VCr3SeS5 (P1)

VCr3SeS5 was modelled from VCr3Se6 (R-3; itself a constructed crystal) by replacing 83.3% of the Se by S in an ordered pattern.

Method
Structure relaxed by r2SCAN in our DFT code. Also run on that structure: G0W0@r2SCAN (VASP).

Computing times, on virtual CPUs of a shared AMD EPYC server
Method | k-points | One run
r2SCAN (our DFT code) | 5×5×5 | 5.8 min on 1 CPU
HSE06 (VASP) | 3×3×3 | not given
HISS (our DFT code) | 3×3×3 | 2.5 min on 2 CPUs
G0W0@r2SCAN (VASP) | 3×3×3 | not given
evGW0@r2SCAN (VASP) | 2×2×2 | not given
PBEsol+DMFT (w2dynamics) | 6×8×6 | not given
One run is the wall time to compute the 10-atom cell from scratch, at fixed geometry with those k-points, plus any analysis of its bands, orbitals and charges, which differs between methods. Semilocal runs correct the energies, forces and stresses of HISS (our DFT code) for a coarse k-mesh, and a single run's time leaves them out. DMFT's k-points and times are for primitive cells, which can have fewer atoms, and one run covers its bands and all the iterations of its loop.

The G0W0@r2SCAN k-mesh misses a band edge, which was reached by a step of 0.14 eV along the r2SCAN bands. The formation energy's elemental references include the S8 molecule. Bulk VCr3SeS5 was computed with parallel spins. At its relaxed geometry under PBEsol, the lower of two antiparallel starts ends about 30 meV per magnetic atom lower, so the moment, gap and stability given are not the ground state's.

Structure
The crystal is triclinic (P1). Its primitive cell in extended XYZ format, in Å:
10
Lattice="2.9865 1.7546 5.5832 -3.1267 1.7499 5.664 -0.0741 -3.5076 5.6245" pbc="T T T"
V -0.173 -0.003 8.465
Cr -3.184 -1.73 11.255
Cr -0.119 -0.032 11.378
Cr -0.088 0 5.459
S -1.003 -1.699 6.924
S 0.773 1.696 9.925
S -1.079 1.653 6.92
S 0.859 -1.674 9.912
S -2.087 -0.03 9.949
Se 1.936 0.047 7.024

Stability
At 0 K, r2SCAN finds no imaginary vibration at the zone centre. Its r2SCAN energy of mixing from VCr3Se6 and VCr3S6 in the R-3 structure is +4 meV/atom.

Properties
Property | Method and value
Band gap (eV) | r2SCAN gives 0.56, G0W0@r2SCAN gives 1.05
Formation energy (eV/atom) | r2SCAN gives −1.086
Spin moment per atom (μB) | r2SCAN gives 1.10
Volume per atom (Å³) | r2SCAN gives 18.08

In r2SCAN the valence edge is mainly S p and V d; the conduction edge is mainly V d. The self-consistent evGW0@r2SCAN in the program VASP gives a band gap of 1.09 eV. The hybrid HISS in our DFT code disagrees on the band gap, giving 1.61 eV. PBEsol in our DFT code disagrees on the band gap, giving 0.00 eV. Dynamical mean-field theory (PBEsol+DMFT in w2dynamics; U = 4.5 eV and J = 0.7 eV on Cr d; U = 4.9 eV and J = 0.64 eV on V d; a static U of 3 eV on S p and 3 eV on Se p) describes the paramagnet at 600 K. Such results depend on U and J, and a gap is typically 0.6 eV off. The paramagnet is an insulator, whose states are 63% V and Cr d just below the gap and 79% just above. It has a gap of about 0.4 eV and unscreened d moments of up to 3.1 μB.